Relaxed structures from a DFT study of S at the coincidence interface of Ru(0001) with Ti-terminated TiN(111)

They can include metastable forms and reference structures, such as a clean host or a free molecule. Learned potentials proposed many of the starting structures, and made any amorphous part.

A slab (N39Ru96STi52, net moment 7.6 μB), relaxed in r2SCAN with the first 42 atoms held:
188
Lattice="10.8172 0 0 -5.4086 9.368 0 0 0 33.02" pbc="T T F"
N 9.146 0.509 12.517
N 1.241 1.209 12.483
N 4.123 1.935 12.506
N 7.038 2.648 12.53
N -0.829 3.342 12.506
N 2.091 4.081 12.517
N 4.997 4.837 12.53
N -2.904 5.509 12.53
N 5.836 7.718 12.506
N -2.106 8.404 12.517
N 0.021 6.216 12.559
N 2.923 7.017 12.559
N 0.777 9.129 12.559
Ti 0.005 0.037 13.664
Ti 2.873 0.724 13.664
Ti 5.772 1.468 13.702
Ti 8.705 2.208 13.712
Ti 0.844 2.865 13.664
Ti 3.782 3.613 13.712
Ti 6.649 4.331 13.696
Ti -1.25 5.003 13.702
Ti 1.758 5.74 13.688
Ti 4.608 6.523 13.702
Ti -3.357 7.173 13.712
Ti -0.503 7.863 13.688
Ti 2.466 8.76 13.688
Ru 1.241 1.209 15.93
Ru 3.972 1.2 15.915
Ru 6.758 1.179 15.923
Ru 9.415 1.167 15.922
Ru 2.525 3.518 15.922
Ru 5.323 3.512 15.897
Ru -0.117 3.578 15.915
Ru 8.022 3.593 15.897
Ru 3.865 5.813 15.923
Ru 6.602 5.89 15.897
Ru -1.492 6.002 15.923
Ru 5.276 8.216 15.915
Ru -2.811 8.309 15.922
Ru 1.175 5.907 16.024
Ru 2.613 8.171 16.024
Ru -0.067 8.285 16.024
S 7.066 2.648 4.77
Ti 10.807 0.004 6.505
Ti 2.909 0.731 6.505
Ti 5.829 1.461 6.486
Ti 8.712 2.172 6.486
Ti 0.82 2.897 6.506
Ti 3.709 3.621 6.507
Ti 6.654 4.316 6.484
Ti -1.236 5.074 6.508
Ti 1.656 5.774 6.509
Ti 4.564 6.488 6.505
Ti -3.333 7.211 6.504
Ti -0.417 7.934 6.51
Ti 2.495 8.626 6.512
N 4.555 0.232 7.621
N 7.479 0.963 7.608
N -0.405 1.684 7.616
N 2.489 2.409 7.622
N 5.396 3.133 7.604
N 8.316 3.852 7.604
N 0.41 4.572 7.629
N 3.321 5.296 7.629
N 6.23 6.033 7.617
N -1.67 6.733 7.627
N 1.24 7.453 7.632
N 4.155 8.176 7.627
N -3.75 8.894 7.618
Ti 9.145 0.497 8.826
Ti 1.242 1.211 8.82
Ti 4.157 1.923 8.828
Ti 7.062 2.649 8.82
Ti -0.839 3.367 8.829
Ti 2.077 4.092 8.832
Ti 4.992 4.817 8.827
Ti -2.923 5.529 8.827
Ti -0.004 6.253 8.841
Ti 2.906 6.977 8.841
Ti 5.814 7.695 8.829
Ti -2.087 8.408 8.827
Ti 0.819 9.137 8.836
N 10.808 0.007 10.069
N 2.908 0.728 10.07
N 5.812 1.451 10.078
N 8.721 2.166 10.072
N 0.823 2.891 10.07
N 3.741 3.618 10.074
N 6.65 4.331 10.075
N -1.256 5.045 10.08
N 1.66 5.777 10.093
N 4.574 6.497 10.082
N -3.33 7.208 10.076
N -0.421 7.931 10.09
N 2.484 8.659 10.089
Ti 4.563 0.242 11.334
Ti 7.467 0.971 11.329
Ti -0.428 1.681 11.323
Ti 2.485 2.419 11.322
Ti 5.388 3.137 11.321
Ti 8.314 3.835 11.321
Ti 0.416 4.569 11.334
Ti 3.33 5.303 11.332
Ti 6.246 6.022 11.325
Ti -1.666 6.719 11.332
Ti 4.15 8.184 11.334
Ti -3.742 8.895 11.322
Ti 1.241 7.455 11.361
Ru -0.113 2.002 18.044
Ru 2.601 1.983 18.045
Ru 6.647 4.332 18.031
Ru -4.182 9.01 18.045
Ru 5.324 1.983 18.055
Ru 8.02 2.008 18.055
Ru 1.228 4.332 18.074
Ru 3.948 4.305 18.056
Ru -1.475 4.36 18.056
Ru 2.587 6.647 18.111
Ru -2.844 6.682 18.056
Ru -0.136 6.691 18.111
Ru 5.274 6.652 18.056
Ru -1.461 9.025 18.073
Ru 1.264 9.026 18.11
Ru 3.949 9.007 18.073
Ru 1.239 1.209 20.157
Ru 3.947 1.216 20.169
Ru 6.659 1.222 20.175
Ru 9.357 1.213 20.168
Ru 2.592 3.543 20.168
Ru 5.301 3.547 20.166
Ru -0.122 3.551 20.169
Ru 7.999 3.557 20.166
Ru -1.484 5.896 20.176
Ru 1.231 5.887 20.196
Ru 3.949 5.875 20.175
Ru 6.641 5.889 20.166
Ru -2.825 8.238 20.168
Ru -0.115 8.245 20.196
Ru 2.6 8.231 20.195
Ru 5.299 8.227 20.169
Ru -0.113 1.991 22.329
Ru 2.588 1.988 22.329
Ru 5.294 1.99 22.332
Ru 8.002 1.992 22.333
Ru -1.468 4.334 22.332
Ru 1.236 4.329 22.33
Ru 3.94 4.328 22.333
Ru 6.645 4.333 22.321
Ru -2.824 6.678 22.332
Ru -0.118 6.674 22.333
Ru 2.59 6.672 22.333
Ru 5.292 6.674 22.333
Ru -4.174 9.019 22.329
Ru -1.471 9.019 22.33
Ru 1.238 9.019 22.333
Ru 3.945 9.018 22.33
Ru 1.236 1.21 24.47
Ru 3.94 1.21 24.47
Ru 6.645 1.211 24.467
Ru 9.35 1.209 24.469
Ru -0.116 3.55 24.469
Ru 2.588 3.551 24.469
Ru 5.294 3.552 24.467
Ru 7.996 3.552 24.467
Ru -1.47 5.893 24.467
Ru 1.236 5.892 24.472
Ru 3.942 5.893 24.467
Ru 6.645 5.892 24.467
Ru -2.82 8.237 24.469
Ru -0.117 8.236 24.472
Ru 2.589 8.236 24.472
Ru 5.294 8.236 24.47
Ru -0.117 1.99 26.514
Ru 2.59 1.992 26.514
Ru 5.295 1.993 26.515
Ru 7.998 1.992 26.515
Ru -1.47 4.332 26.515
Ru 1.236 4.333 26.513
Ru 3.943 4.332 26.515
Ru 6.646 4.333 26.514
Ru -2.82 6.674 26.515
Ru -0.116 6.676 26.512
Ru 2.588 6.672 26.512
Ru 5.296 6.673 26.515
Ru -4.17 9.015 26.514
Ru -1.467 9.017 26.513
Ru 1.24 9.016 26.512
Ru 3.942 9.016 26.513

A slab (N39Ru96STi52, net moment 7.9 μB), relaxed in r2SCAN with the first 42 atoms held:
188
Lattice="10.8172 0 0 -5.4086 9.368 0 0 0 33.02" pbc="T T F"
N 9.146 0.509 12.517
N 1.241 1.209 12.483
N 4.123 1.935 12.506
N 7.038 2.648 12.53
N -0.829 3.342 12.506
N 2.091 4.081 12.517
N 4.997 4.837 12.53
N -2.904 5.509 12.53
N 5.836 7.718 12.506
N -2.106 8.404 12.517
N 0.021 6.216 12.559
N 2.923 7.017 12.559
N 0.777 9.129 12.559
Ti 0.005 0.037 13.664
Ti 2.873 0.724 13.664
Ti 5.772 1.468 13.702
Ti 8.705 2.208 13.712
Ti 0.844 2.865 13.664
Ti 3.782 3.613 13.712
Ti 6.649 4.331 13.696
Ti -1.25 5.003 13.702
Ti 1.758 5.74 13.688
Ti 4.608 6.523 13.702
Ti -3.357 7.173 13.712
Ti -0.503 7.863 13.688
Ti 2.466 8.76 13.688
Ru 1.241 1.209 15.93
Ru 3.972 1.2 15.915
Ru 6.758 1.179 15.923
Ru 9.415 1.167 15.922
Ru 2.525 3.518 15.922
Ru 5.323 3.512 15.897
Ru -0.117 3.578 15.915
Ru 8.022 3.593 15.897
Ru 3.865 5.813 15.923
Ru 6.602 5.89 15.897
Ru -1.492 6.002 15.923
Ru 5.276 8.216 15.915
Ru -2.811 8.309 15.922
Ru 1.175 5.907 16.024
Ru 2.613 8.171 16.024
Ru -0.067 8.285 16.024
S 5.4 3.128 4.752
Ti 10.809 0.005 6.502
Ti 2.893 0.714 6.507
Ti 5.812 1.469 6.477
Ti 8.748 2.163 6.505
Ti 0.836 2.895 6.505
Ti 3.759 3.607 6.476
Ti 6.633 4.316 6.474
Ti -1.261 5.049 6.505
Ti 1.662 5.772 6.509
Ti 4.563 6.513 6.507
Ti -3.339 7.2 6.504
Ti -0.423 7.941 6.509
Ti 2.478 8.664 6.509
N 4.561 0.247 7.618
N 7.484 0.973 7.619
N -0.421 1.691 7.615
N 2.492 2.404 7.614
N 8.317 3.841 7.614
N 0.41 4.574 7.621
N 3.326 5.303 7.618
N 6.228 6.015 7.615
N -1.668 6.729 7.621
N 1.239 7.454 7.625
N 4.148 8.178 7.62
N -3.751 8.889 7.615
N 5.4 3.132 7.683
Ti 9.145 0.491 8.827
Ti 1.239 1.207 8.82
Ti 4.144 1.917 8.833
Ti 7.076 2.646 8.831
Ti -0.833 3.372 8.829
Ti 2.086 4.093 8.822
Ti 4.982 4.83 8.832
Ti -2.922 5.523 8.822
Ti -0.004 6.252 8.836
Ti 2.902 6.982 8.836
Ti 5.816 7.698 8.829
Ti -2.091 8.406 8.828
Ti 0.819 9.14 8.83
N 10.809 0.006 10.071
N 2.905 0.726 10.069
N 5.812 1.45 10.08
N 8.725 2.166 10.075
N 0.826 2.893 10.068
N 3.738 3.619 10.074
N 6.649 4.331 10.077
N -1.254 5.047 10.08
N 1.66 5.776 10.088
N 4.571 6.5 10.082
N -3.33 7.206 10.074
N -0.421 7.93 10.088
N 2.482 8.657 10.089
Ti 4.564 0.241 11.336
Ti 7.466 0.968 11.334
Ti -0.43 1.68 11.322
Ti 2.483 2.421 11.323
Ti 5.387 3.138 11.321
Ti 8.315 3.836 11.326
Ti 0.417 4.57 11.334
Ti 3.328 5.304 11.334
Ti 6.249 6.021 11.326
Ti -1.666 6.72 11.332
Ti 4.151 8.181 11.334
Ti -3.742 8.896 11.322
Ti 1.24 7.454 11.36
Ru -0.114 2.005 18.044
Ru 2.6 1.985 18.045
Ru 6.645 4.334 18.03
Ru -4.183 9.012 18.045
Ru 5.322 1.986 18.055
Ru 8.018 2.01 18.055
Ru 1.226 4.334 18.074
Ru 3.947 4.307 18.056
Ru -1.476 4.362 18.056
Ru 2.585 6.649 18.111
Ru -2.845 6.684 18.056
Ru -0.137 6.693 18.111
Ru 5.273 6.654 18.056
Ru -1.462 9.027 18.073
Ru 1.262 9.028 18.11
Ru 3.947 9.009 18.073
Ru 1.236 1.212 20.157
Ru 3.944 1.219 20.169
Ru 6.656 1.225 20.175
Ru 9.354 1.217 20.168
Ru 2.589 3.546 20.168
Ru -0.125 3.554 20.169
Ru 5.298 3.55 20.166
Ru 7.996 3.561 20.166
Ru -1.487 5.9 20.176
Ru 1.228 5.89 20.196
Ru 3.946 5.879 20.176
Ru 6.638 5.893 20.166
Ru -2.827 8.242 20.167
Ru -0.118 8.248 20.196
Ru 2.597 8.235 20.195
Ru 5.296 8.231 20.169
Ru -0.117 1.996 22.329
Ru 2.584 1.993 22.329
Ru 5.29 1.995 22.332
Ru 7.997 1.997 22.333
Ru -1.472 4.339 22.332
Ru 1.232 4.333 22.33
Ru 3.936 4.333 22.333
Ru 6.641 4.338 22.321
Ru -2.828 6.682 22.332
Ru -0.123 6.679 22.333
Ru 2.586 6.677 22.333
Ru 5.288 6.679 22.333
Ru -4.178 9.024 22.328
Ru -1.475 9.024 22.33
Ru 1.234 9.024 22.333
Ru 3.94 9.023 22.33
Ru 1.231 1.215 24.47
Ru 3.935 1.216 24.469
Ru 6.64 1.217 24.467
Ru 9.345 1.215 24.469
Ru -0.122 3.556 24.469
Ru 2.583 3.557 24.469
Ru 5.289 3.558 24.467
Ru 7.991 3.558 24.467
Ru -1.475 5.899 24.467
Ru 1.231 5.898 24.471
Ru 3.937 5.898 24.467
Ru 6.64 5.898 24.467
Ru -2.825 8.243 24.469
Ru -0.122 8.242 24.472
Ru 2.584 8.241 24.471
Ru 5.289 8.242 24.469
Ru -0.122 1.996 26.514
Ru 2.585 1.998 26.514
Ru 5.289 2 26.515
Ru 7.992 1.998 26.515
Ru -1.475 4.338 26.515
Ru 1.23 4.339 26.513
Ru 3.937 4.339 26.514
Ru 6.64 4.339 26.514
Ru -2.825 6.68 26.515
Ru -0.121 6.683 26.512
Ru 2.583 6.679 26.512
Ru 5.29 6.679 26.515
Ru -4.175 9.021 26.514
Ru -1.472 9.024 26.513
Ru 1.234 9.023 26.512
Ru 3.937 9.022 26.513

A slab (N39Ru96STi52, net moment 8.2 μB), relaxed in r2SCAN with the first 42 atoms held:
188
Lattice="10.8172 0 0 -5.4086 9.368 0 0 0 33.02" pbc="T T F"
N 9.146 0.509 12.517
N 1.241 1.209 12.483
N 4.123 1.935 12.506
N 7.038 2.648 12.53
N -0.829 3.342 12.506
N 2.091 4.081 12.517
N 4.997 4.837 12.53
N -2.904 5.509 12.53
N 5.836 7.718 12.506
N -2.106 8.404 12.517
N 0.021 6.216 12.559
N 2.923 7.017 12.559
N 0.777 9.129 12.559
Ti 0.005 0.037 13.664
Ti 2.873 0.724 13.664
Ti 5.772 1.468 13.702
Ti 8.705 2.208 13.712
Ti 0.844 2.865 13.664
Ti 3.782 3.613 13.712
Ti 6.649 4.331 13.696
Ti -1.25 5.003 13.702
Ti 1.758 5.74 13.688
Ti 4.608 6.523 13.702
Ti -3.357 7.173 13.712
Ti -0.503 7.863 13.688
Ti 2.466 8.76 13.688
Ru 1.241 1.209 15.93
Ru 3.972 1.2 15.915
Ru 6.758 1.179 15.923
Ru 9.415 1.167 15.922
Ru 2.525 3.518 15.922
Ru 5.323 3.512 15.897
Ru -0.117 3.578 15.915
Ru 8.022 3.593 15.897
Ru 3.865 5.813 15.923
Ru 6.602 5.89 15.897
Ru -1.492 6.002 15.923
Ru 5.276 8.216 15.915
Ru -2.811 8.309 15.922
Ru 1.175 5.907 16.024
Ru 2.613 8.171 16.024
Ru -0.067 8.285 16.024
Ti 10.809 0.005 6.503
Ti 2.908 0.73 6.503
Ti 5.818 1.448 6.503
Ti 8.728 2.169 6.502
Ti 0.822 2.893 6.503
Ti 3.737 3.613 6.502
Ti 6.649 4.332 6.5
Ti -1.256 5.054 6.503
Ti 1.656 5.774 6.507
Ti 4.568 6.493 6.503
Ti -3.335 7.213 6.502
Ti -0.422 7.935 6.507
Ti 2.488 8.654 6.507
N 4.569 0.247 7.622
N 7.478 0.968 7.622
N -0.425 1.689 7.617
N 2.49 2.412 7.617
N 5.4 3.132 7.618
N 8.313 3.849 7.618
N 0.41 4.572 7.622
N 3.322 5.296 7.622
N 6.236 6.013 7.618
N -1.669 6.731 7.622
N 1.241 7.454 7.625
N 4.152 8.175 7.622
N -3.75 8.894 7.617
Ti 9.142 0.491 8.828
Ti 1.241 1.209 8.821
Ti 4.154 1.928 8.829
Ti 7.062 2.649 8.828
Ti -0.838 3.372 8.829
Ti 2.078 4.093 8.828
Ti 4.987 4.816 8.828
Ti -2.917 5.53 8.828
Ti -0.003 6.252 8.836
Ti 2.905 6.978 8.836
Ti 5.816 7.695 8.829
Ti -2.088 8.41 8.828
Ti 0.822 9.133 8.836
N 10.809 0.006 10.068
N 2.907 0.728 10.068
N 5.812 1.45 10.081
N 8.722 2.166 10.074
N 0.824 2.892 10.068
N 3.738 3.619 10.074
N 6.649 4.332 10.078
N -1.254 5.047 10.081
N 1.66 5.777 10.089
N 4.573 6.498 10.081
N -3.329 7.209 10.074
N -0.421 7.93 10.089
N 2.484 8.656 10.089
Ti 4.563 0.242 11.334
Ti 7.467 0.97 11.333
Ti -0.428 1.68 11.322
Ti 2.484 2.419 11.323
Ti 5.387 3.138 11.325
Ti 8.314 3.834 11.324
Ti 0.416 4.57 11.335
Ti 3.329 5.304 11.332
Ti 6.246 6.021 11.325
Ti -1.666 6.72 11.333
Ti 4.15 8.182 11.334
Ti -3.742 8.895 11.322
Ti 1.241 7.454 11.361
Ru -0.113 2.002 18.045
Ru 2.602 1.982 18.042
Ru 6.648 4.332 18.032
Ru -4.182 9.01 18.049
Ru 5.324 1.983 18.057
Ru 8.02 2.008 18.057
Ru 1.228 4.331 18.074
Ru 3.949 4.305 18.056
Ru -1.475 4.36 18.058
Ru 2.587 6.647 18.11
Ru -2.844 6.68 18.06
Ru -0.136 6.691 18.109
Ru 5.275 6.651 18.053
Ru -1.458 9.026 18.077
Ru 1.263 9.026 18.111
Ru 3.949 9.008 18.074
Ru 1.236 1.209 20.16
Ru 3.95 1.215 20.174
Ru 6.659 1.221 20.178
Ru 9.359 1.213 20.17
Ru -0.123 3.55 20.168
Ru 2.592 3.543 20.166
Ru 5.303 3.546 20.166
Ru 7.999 3.559 20.169
Ru -1.484 5.894 20.179
Ru 1.231 5.887 20.194
Ru 3.949 5.875 20.174
Ru 6.642 5.887 20.171
Ru -2.824 8.238 20.157
Ru -0.113 8.246 20.2
Ru 2.601 8.234 20.194
Ru 5.298 8.23 20.173
Ru -0.111 1.99 22.335
Ru 2.588 1.99 22.312
Ru 5.293 1.989 22.339
Ru 8.002 1.992 22.338
Ru -1.467 4.336 22.34
Ru 1.238 4.33 22.324
Ru 3.94 4.329 22.326
Ru 6.646 4.334 22.328
Ru -2.822 6.68 22.333
Ru -0.116 6.673 22.318
Ru 2.591 6.671 22.327
Ru 5.291 6.673 22.316
Ru -4.171 9.018 22.33
Ru -1.472 9.018 22.331
Ru 1.237 9.019 22.339
Ru 3.947 9.017 22.336
Ru -2.819 8.237 24.441
Ru 1.237 1.205 24.476
Ru 3.941 1.206 24.474
Ru 6.643 1.21 24.466
Ru 9.353 1.208 24.469
Ru -0.115 3.55 24.467
Ru 2.588 3.558 24.466
Ru 5.293 3.553 24.465
Ru 7.996 3.554 24.466
Ru -1.473 5.896 24.473
Ru 1.243 5.889 24.47
Ru 3.936 5.889 24.464
Ru 6.65 5.895 24.473
Ru -0.12 8.239 24.477
Ru 2.59 8.235 24.469
Ru 5.299 8.238 24.475
Ru -0.112 1.973 26.517
Ru 2.59 2.035 26.505
Ru 5.29 1.975 26.519
Ru 7.998 1.992 26.508
Ru -1.481 4.344 26.518
Ru 1.232 4.33 26.509
Ru 3.948 4.33 26.512
Ru 6.66 4.346 26.517
Ru -0.078 6.654 26.504
Ru 2.59 6.678 26.51
Ru 5.257 6.651 26.505
Ru 1.224 9.022 26.516
Ru 3.96 9.02 26.516
Ru -2.819 6.558 26.582
Ru -4.266 9.072 26.58
Ru -1.366 9.076 26.579
S -2.813 8.235 28.156

A slab (N39Ru95STi52, net moment 7.9 μB), relaxed in r2SCAN with the first 42 atoms held:
187
Lattice="10.8172 0 0 -5.4086 9.368 0 0 0 33.02" pbc="T T F"
N 9.146 0.509 12.517
N 1.241 1.209 12.483
N 4.123 1.935 12.506
N 7.038 2.648 12.53
N -0.829 3.342 12.506
N 2.091 4.081 12.517
N 4.997 4.837 12.53
N -2.904 5.509 12.53
N 5.836 7.718 12.506
N -2.106 8.404 12.517
N 0.021 6.216 12.559
N 2.923 7.017 12.559
N 0.777 9.129 12.559
Ti 0.005 0.037 13.664
Ti 2.873 0.724 13.664
Ti 5.772 1.468 13.702
Ti 8.705 2.208 13.712
Ti 0.844 2.865 13.664
Ti 3.782 3.613 13.712
Ti 6.649 4.331 13.696
Ti -1.25 5.003 13.702
Ti 1.758 5.74 13.688
Ti 4.608 6.523 13.702
Ti -3.357 7.173 13.712
Ti -0.503 7.863 13.688
Ti 2.466 8.76 13.688
Ru 1.241 1.209 15.93
Ru 3.972 1.2 15.915
Ru 6.758 1.179 15.923
Ru 9.415 1.167 15.922
Ru 2.525 3.518 15.922
Ru 5.323 3.512 15.897
Ru -0.117 3.578 15.915
Ru 8.022 3.593 15.897
Ru 3.865 5.813 15.923
Ru 6.602 5.89 15.897
Ru -1.492 6.002 15.923
Ru 5.276 8.216 15.915
Ru -2.811 8.309 15.922
Ru 1.175 5.907 16.024
Ru 2.613 8.171 16.024
Ru -0.067 8.285 16.024
S -0.424 1.689 4.753
Ti -0.013 0.027 6.476
Ti 2.929 0.723 6.506
Ti 5.832 1.451 6.504
Ti 8.75 2.163 6.475
Ti 0.807 2.876 6.476
Ti 3.732 3.608 6.504
Ti 6.656 4.329 6.502
Ti -1.261 5.074 6.506
Ti 1.651 5.761 6.509
Ti 4.566 6.499 6.505
Ti -3.343 7.224 6.503
Ti -0.422 7.934 6.506
Ti 2.473 8.639 6.511
N 4.574 0.249 7.62
N 7.481 0.96 7.619
N 2.494 2.404 7.613
N 5.401 3.134 7.617
N 8.318 3.857 7.614
N 0.402 4.574 7.619
N 3.323 5.294 7.621
N 6.234 6.014 7.617
N -1.672 6.733 7.62
N 1.241 7.45 7.623
N 4.144 8.176 7.618
N -3.745 8.9 7.614
N -0.425 1.689 7.682
Ti 9.132 0.48 8.831
Ti 1.256 1.206 8.824
Ti 4.159 1.928 8.829
Ti 7.07 2.649 8.821
Ti -0.842 3.386 8.833
Ti 2.073 4.086 8.821
Ti 4.987 4.816 8.827
Ti -2.919 5.535 8.828
Ti -0.003 6.255 8.836
Ti 2.902 6.973 8.836
Ti 5.812 7.702 8.823
Ti -2.086 8.409 8.827
Ti 0.82 9.132 8.836
N 10.809 0.006 10.068
N 2.909 0.728 10.069
N 5.814 1.451 10.081
N 8.722 2.167 10.074
N 0.824 2.892 10.068
N 3.738 3.619 10.073
N 6.65 4.331 10.077
N -1.255 5.049 10.081
N 1.66 5.774 10.089
N 4.573 6.498 10.079
N -3.332 7.211 10.074
N -0.422 7.93 10.092
N 2.483 8.654 10.09
Ti 4.562 0.242 11.334
Ti 7.466 0.972 11.333
Ti -0.428 1.68 11.319
Ti 2.485 2.42 11.324
Ti 5.387 3.138 11.324
Ti 8.312 3.834 11.326
Ti 0.419 4.569 11.335
Ti 3.33 5.303 11.331
Ti 6.246 6.022 11.324
Ti -1.665 6.719 11.332
Ti 4.152 8.182 11.336
Ti -3.743 8.893 11.324
Ti 1.241 7.456 11.361
Ru -0.113 2.004 18.046
Ru 2.601 1.982 18.043
Ru 6.647 4.332 18.03
Ru -4.18 9.01 18.046
Ru 5.324 1.982 18.056
Ru 8.02 2.008 18.053
Ru 1.228 4.332 18.072
Ru 3.947 4.305 18.057
Ru -1.474 4.361 18.055
Ru 2.586 6.647 18.11
Ru -2.844 6.681 18.054
Ru -0.134 6.69 18.125
Ru 5.275 6.652 18.054
Ru -1.461 9.024 18.072
Ru 1.264 9.024 18.109
Ru 3.947 9.006 18.074
Ru 1.238 1.209 20.155
Ru 3.945 1.214 20.168
Ru 6.66 1.221 20.174
Ru 9.357 1.213 20.166
Ru 2.59 3.541 20.166
Ru 5.301 3.546 20.164
Ru -0.122 3.551 20.18
Ru 8 3.556 20.165
Ru -1.485 5.896 20.175
Ru 1.231 5.886 20.195
Ru 3.949 5.877 20.174
Ru 6.64 5.89 20.165
Ru -2.824 8.238 20.179
Ru -0.115 8.245 20.196
Ru 2.601 8.231 20.206
Ru 5.299 8.227 20.168
Ru -0.113 1.992 22.329
Ru 2.587 1.987 22.32
Ru 5.294 1.986 22.329
Ru 8.003 1.992 22.325
Ru -1.469 4.34 22.33
Ru 1.236 4.336 22.329
Ru 3.937 4.33 22.331
Ru 6.648 4.333 22.317
Ru -2.818 6.672 22.33
Ru -0.118 6.674 22.34
Ru 2.584 6.668 22.331
Ru 5.292 6.675 22.324
Ru -4.171 9.017 22.329
Ru -1.464 9.015 22.329
Ru 1.231 9.016 22.331
Ru 3.944 9.017 22.331
Ru 5.294 3.552 24.439
Ru 1.234 1.207 24.467
Ru 3.937 1.22 24.465
Ru 6.65 1.22 24.462
Ru 9.357 1.206 24.465
Ru 2.594 3.542 24.465
Ru 7.99 3.544 24.462
Ru -0.116 3.556 24.47
Ru -1.432 5.912 24.472
Ru 1.199 5.915 24.48
Ru 3.952 5.891 24.462
Ru 6.636 5.889 24.463
Ru -2.815 8.233 24.47
Ru -0.115 8.191 24.481
Ru 2.584 8.232 24.472
Ru 5.295 8.24 24.466
Ru -0.116 1.979 26.519
Ru 2.592 1.991 26.501
Ru 5.297 2.006 26.502
Ru 7.999 1.991 26.501
Ru -1.508 4.316 26.488
Ru 1.274 4.317 26.486
Ru 3.954 4.327 26.503
Ru 6.635 4.324 26.502
Ru -2.852 6.646 26.488
Ru 2.621 6.646 26.486
Ru 5.297 6.673 26.501
Ru -4.18 9.019 26.52
Ru 3.952 9.021 26.518
Ru -1.458 9.058 26.487
Ru 1.233 9.06 26.486
